Relaxed crystal structures

Zr3H5 (C2/m), relaxed in r2SCAN:
{"group": "C2/m", "cell": {"a": 5.926, "b": 10.048, "c": 5.915, "beta": 111.68}, "sites": [["Zr", "4i", 0.2381, 0, 0.2391], ["Zr", "8j", 0.2476, 0.1622, 0.7514], ["H", "4i", 0.3763, 0, 0.6242], ["H", "8j", 0.1249, 0.1663, 0.3742], ["H", "8j", 0.1259, 0.3335, 0.8747]]}

ZrCuH (P4/nmm), relaxed in r2SCAN:
{"group": "P4/nmm", "origin": 2, "cell": {"a": 3.2, "c": 7.148}, "sites": [["Zr", "2c", 0.25, 0.25, 0.1909], ["Cu", "2c", 0.25, 0.25, 0.5797], ["H", "2a", 0.75, 0.25, 0]]}

Zr2Ni2H5 (Amm2), relaxed in r2SCAN:
{"group": "Amm2", "cell": {"a": 4.305, "b": 3.439, "c": 10.467}, "sites": [["Zr", "2a", 0, 0, 0.139], ["Zr", "2b", 0.5, 0, 0.8599], ["Ni", "2a", 0, 0, 0.4336], ["Ni", "2b", 0.5, 0, 0.5679], ["H", "2a", 0, 0, 0.9326], ["H", "4c", 0.2473, 0, 0.3134], ["H", "4c", 0.2536, 0, 0.6865]]}

ZrAgH (P4/nmm), relaxed in r2SCAN:
{"group": "P4/nmm", "origin": 2, "cell": {"a": 3.263, "c": 7.919}, "sites": [["Zr", "2c", 0.25, 0.25, 0.1662], ["Ag", "2c", 0.25, 0.25, 0.5996], ["H", "2a", 0.75, 0.25, 0]]}

Zr2AgH3 (P4/nmm), relaxed in r2SCAN:
{"group": "P4/nmm", "origin": 2, "cell": {"a": 3.288, "c": 12.889}, "sites": [["Zr", "2c", 0.25, 0.25, 0.0991], ["Zr", "2c", 0.25, 0.25, 0.7007], ["Ag", "2c", 0.25, 0.25, 0.4404], ["H", "2a", 0.75, 0.25, 0], ["H", "4f", 0.75, 0.25, 0.2]]}

HfZrAgH3 (P4/nmm), relaxed in r2SCAN:
{"group": "P4/nmm", "origin": 2, "cell": {"a": 3.255, "c": 12.879}, "sites": [["Zr", "2c", 0.25, 0.25, 0.1001], ["Hf", "2c", 0.25, 0.25, 0.6999], ["Ag", "2c", 0.25, 0.25, 0.4385], ["H", "2a", 0.75, 0.25, 0], ["H", "4f", 0.75, 0.25, 0.2041]]}

Zr2Be4H3 (P6/mmm), relaxed in r2SCAN:
{"group": "P6/mmm", "cell": {"a": 7.456, "c": 3.427}, "sites": [["Zr", "1a", 0, 0, 0], ["Zr", "3f", 0.5, 0, 0], ["Be", "2d", "1/3", "2/3", 0.5], ["Be", "6m", 0.1679, 0.3358, 0.5], ["H", "6l", 0.1711, 0.3422, 0]]}

Zr2Be4H3 (Pm), relaxed in r2SCAN:
{"group": "Pm", "cell": {"a": 3.456, "b": 3.72, "c": 6.427, "beta": 90.03}, "sites": [["Zr", "1a", 0, 0, 0], ["Zr", "1b", 0.0011, 0.5, 0.4958], ["Be", "1a", 0.4986, 0, 0.6678], ["Be", "1a", 0.5038, 0, 0.332], ["Be", "1b", 0.4956, 0.5, 0.1614], ["Be", "1b", 0.5003, 0.5, 0.8303], ["H", "1a", 0.0003, 0, 0.6727], ["H", "1a", 0.9677, 0, 0.3323], ["H", "1b", 0.0272, 0.5, 0.1524]]}

Zr5Ag2H8 (I4/mmm), relaxed in PBEsol:
{"group": "I4/mmm", "cell": {"a": 3.5, "c": 26.5}, "sites": [["Zr", "2a", 0, 0, 0], ["Zr", "4e", 0, 0, 0.4185], ["Zr", "4e", 0, 0, 0.1652], ["Ag", "4e", 0, 0, 0.2759], ["H", "8g", 0, 0.5, 0.0412], ["H", "8g", 0, 0.5, 0.1241]]}

Zr2FeH5 (P4/ncc), relaxed in r2SCAN:
{"group": "P4/ncc", "origin": 2, "cell": {"a": 6.896, "c": 5.692}, "sites": [["Zr", "8f", 0.4121, 0.5879, 0.25], ["Fe", "4c", 0.25, 0.25, 0.013], ["H", "4b", 0.75, 0.25, 0], ["H", "16g", 0.0308, 0.1634, 0.0737]]}

Zr2AgH3 (P4/mmm), relaxed in r2SCAN:
{"group": "P4/mmm", "cell": {"a": 3.289, "c": 25.823}, "sites": [["Zr", "1a", 0, 0, 0], ["Zr", "2h", 0.5, 0.5, 0.0989], ["Zr", "2g", 0, 0, 0.1978], ["Zr", "2h", 0.5, 0.5, 0.2979], ["Zr", "1b", 0, 0, 0.5], ["Ag", "2g", 0, 0, 0.3684], ["Ag", "2h", 0.5, 0.5, 0.4285], ["H", "4i", 0, 0.5, 0.0494], ["H", "4i", 0, 0.5, 0.1485], ["H", "4i", 0, 0.5, 0.2483]]}

Zr2AgH3 (P-3m1), relaxed in r2SCAN:
{"group": "P-3m1", "cell": {"a": 3.291, "c": 15.43}, "sites": [["Zr", "2d", "1/3", "2/3", 0.0942], ["Zr", "2c", 0, 0, 0.2833], ["Ag", "2d", "1/3", "2/3", 0.5693], ["H", "2d", "1/3", "2/3", 0.9568], ["H", "2d", "1/3", "2/3", 0.23], ["H", "2c", 0, 0, 0.1469]]}
